Relaxed structures: BiAsSe3

In BiAsSe3 at 3 GPa, every As atom was replaced by P, In or Sb. Each began in the structure of BiAsSe3, and the atoms and the lattice relaxed at 3 GPa within its symmetry.

BiAsSe3 (R3m), at 3 GPa, relaxed in optB88-vdW (VASP):
{"group": "R3m", "cell": {"a": 3.96, "c": 27.459}, "sites": [["As", "3a", 0, 0, 0.205], ["Bi", "3a", 0, 0, 0.0061], ["Se", "3a", 0, 0, 0.401], ["Se", "3a", 0, 0, 0.5999], ["Se", "3a", 0, 0, 0.8212]]}

BiAsSe3 (R3m), at 3 GPa, relaxed in LDA (CP2K):
{"group": "R3m", "cell": {"a": 3.883, "c": 26.582}, "sites": [["As", "3a", 0, 0, 0.7953], ["Bi", "3a", 0, 0, 0.9933], ["Se", "3a", 0, 0, 0.1803], ["Se", "3a", 0, 0, 0.4011], ["Se", "3a", 0, 0, 0.5967]]}

BiPSe3 (R3m), at 3 GPa, relaxed in r2SCAN+D3(BJ) (our DFT code):
{"group": "R3m", "cell": {"a": 3.821, "c": 27.418}, "sites": [["Bi", "3a", 0, 0, 0.0044], ["P", "3a", 0, 0, 0.2061], ["Se", "3a", 0, 0, 0.4003], ["Se", "3a", 0, 0, 0.5965], ["Se", "3a", 0, 0, 0.826]]}

BiPSe3 (R3m), at 3 GPa, relaxed in rVV10 (our DFT code):
{"group": "R3m", "cell": {"a": 3.918, "c": 27.364}, "sites": [["Bi", "3a", 0, 0, 0.0055], ["P", "3a", 0, 0, 0.2047], ["Se", "3a", 0, 0, 0.4024], ["Se", "3a", 0, 0, 0.5969], ["Se", "3a", 0, 0, 0.8237]]}

BiPSe3 (R3m), at 3 GPa, relaxed in optB88-vdW (VASP):
{"group": "R3m", "cell": {"a": 3.884, "c": 27.29}, "sites": [["Bi", "3a", 0, 0, 0.0052], ["P", "3a", 0, 0, 0.2051], ["Se", "3a", 0, 0, 0.4022], ["Se", "3a", 0, 0, 0.5968], ["Se", "3a", 0, 0, 0.8239]]}

BiPSe3 (R3m), at 3 GPa, relaxed in HSE06+D3(BJ) (our DFT code):
{"group": "R3m", "cell": {"a": 3.758, "c": 26.792}, "sites": [["Bi", "3a", 0, 0, 0.005], ["P", "3a", 0, 0, 0.2054], ["Se", "3a", 0, 0, 0.4026], ["Se", "3a", 0, 0, 0.5955], ["Se", "3a", 0, 0, 0.8247]]}

BiPSe3 (R3m), at 3 GPa, relaxed in LDA (CP2K):
{"group": "R3m", "cell": {"a": 3.803, "c": 26.427}, "sites": [["Bi", "3a", 0, 0, 0.006], ["P", "3a", 0, 0, 0.205], ["Se", "3a", 0, 0, 0.4046], ["Se", "3a", 0, 0, 0.5951], ["Se", "3a", 0, 0, 0.8226]]}

BiInSe3 (R3m), at 3 GPa, relaxed in r2SCAN+D3(BJ) (our DFT code):
{"group": "R3m", "cell": {"a": 3.991, "c": 27.554}, "sites": [["Bi", "3a", 0, 0, 0.0065], ["In", "3a", 0, 0, 0.2048], ["Se", "3a", 0, 0, 0.3974], ["Se", "3a", 0, 0, 0.6007], ["Se", "3a", 0, 0, 0.8238]]}

BiInSe3 (R3m), at 3 GPa, relaxed in rVV10 (our DFT code):
{"group": "R3m", "cell": {"a": 4.082, "c": 27.446}, "sites": [["Bi", "3a", 0, 0, 0.0076], ["In", "3a", 0, 0, 0.2037], ["Se", "3a", 0, 0, 0.3997], ["Se", "3a", 0, 0, 0.6009], ["Se", "3a", 0, 0, 0.8213]]}

BiInSe3 (R3m), at 3 GPa, relaxed in optB88-vdW (VASP):
{"group": "R3m", "cell": {"a": 4.048, "c": 27.423}, "sites": [["Bi", "3a", 0, 0, 0.9928], ["In", "3a", 0, 0, 0.796], ["Se", "3a", 0, 0, 0.1782], ["Se", "3a", 0, 0, 0.3991], ["Se", "3a", 0, 0, 0.6007]]}

BiInSe3 (R3m), at 3 GPa, relaxed in HSE06+D3(BJ) (our DFT code):
{"group": "R3m", "cell": {"a": 3.95, "c": 26.888}, "sites": [["Bi", "3a", 0, 0, 0.0072], ["In", "3a", 0, 0, 0.2041], ["Se", "3a", 0, 0, 0.3993], ["Se", "3a", 0, 0, 0.6006], ["Se", "3a", 0, 0, 0.8219]]}

BiInSe3 (R3m), at 3 GPa, relaxed in LDA (CP2K):
{"group": "R3m", "cell": {"a": 3.976, "c": 26.554}, "sites": [["Bi", "3a", 0, 0, 0.0078], ["In", "3a", 0, 0, 0.2038], ["Se", "3a", 0, 0, 0.4012], ["Se", "3a", 0, 0, 0.6002], ["Se", "3a", 0, 0, 0.8202]]}

BiSbSe3 (R3m), at 3 GPa, relaxed in r2SCAN+D3(BJ) (our DFT code):
{"group": "R3m", "cell": {"a": 4.027, "c": 27.969}, "sites": [["Bi", "3a", 0, 0, 0.0069], ["Sb", "3a", 0, 0, 0.2058], ["Se", "3a", 0, 0, 0.3974], ["Se", "3a", 0, 0, 0.6046], ["Se", "3a", 0, 0, 0.8185]]}

BiSbSe3 (R3m), at 3 GPa, relaxed in rVV10 (our DFT code):
{"group": "R3m", "cell": {"a": 4.115, "c": 27.934}, "sites": [["Bi", "3a", 0, 0, 0.992], ["Sb", "3a", 0, 0, 0.7953], ["Se", "3a", 0, 0, 0.1838], ["Se", "3a", 0, 0, 0.3952], ["Se", "3a", 0, 0, 0.6005]]}

BiSbSe3 (R3m), at 3 GPa, relaxed in optB88-vdW (VASP):
{"group": "R3m", "cell": {"a": 4.081, "c": 27.879}, "sites": [["Bi", "3a", 0, 0, 0.9923], ["Sb", "3a", 0, 0, 0.7949], ["Se", "3a", 0, 0, 0.1834], ["Se", "3a", 0, 0, 0.3953], ["Se", "3a", 0, 0, 0.6009]]}

BiSbSe3 (R3m), at 3 GPa, relaxed in HSE06+D3(BJ) (our DFT code):
{"group": "R3m", "cell": {"a": 3.973, "c": 27.388}, "sites": [["Bi", "3a", 0, 0, 0.9923], ["Sb", "3a", 0, 0, 0.7949], ["Se", "3a", 0, 0, 0.1833], ["Se", "3a", 0, 0, 0.3956], ["Se", "3a", 0, 0, 0.6007]]}

BiSbSe3 (R3m), at 3 GPa, relaxed in LDA (CP2K):
{"group": "R3m", "cell": {"a": 4.007, "c": 27.036}, "sites": [["Bi", "3a", 0, 0, 0.0082], ["Sb", "3a", 0, 0, 0.2047], ["Se", "3a", 0, 0, 0.4012], ["Se", "3a", 0, 0, 0.6045], ["Se", "3a", 0, 0, 0.8147]]}
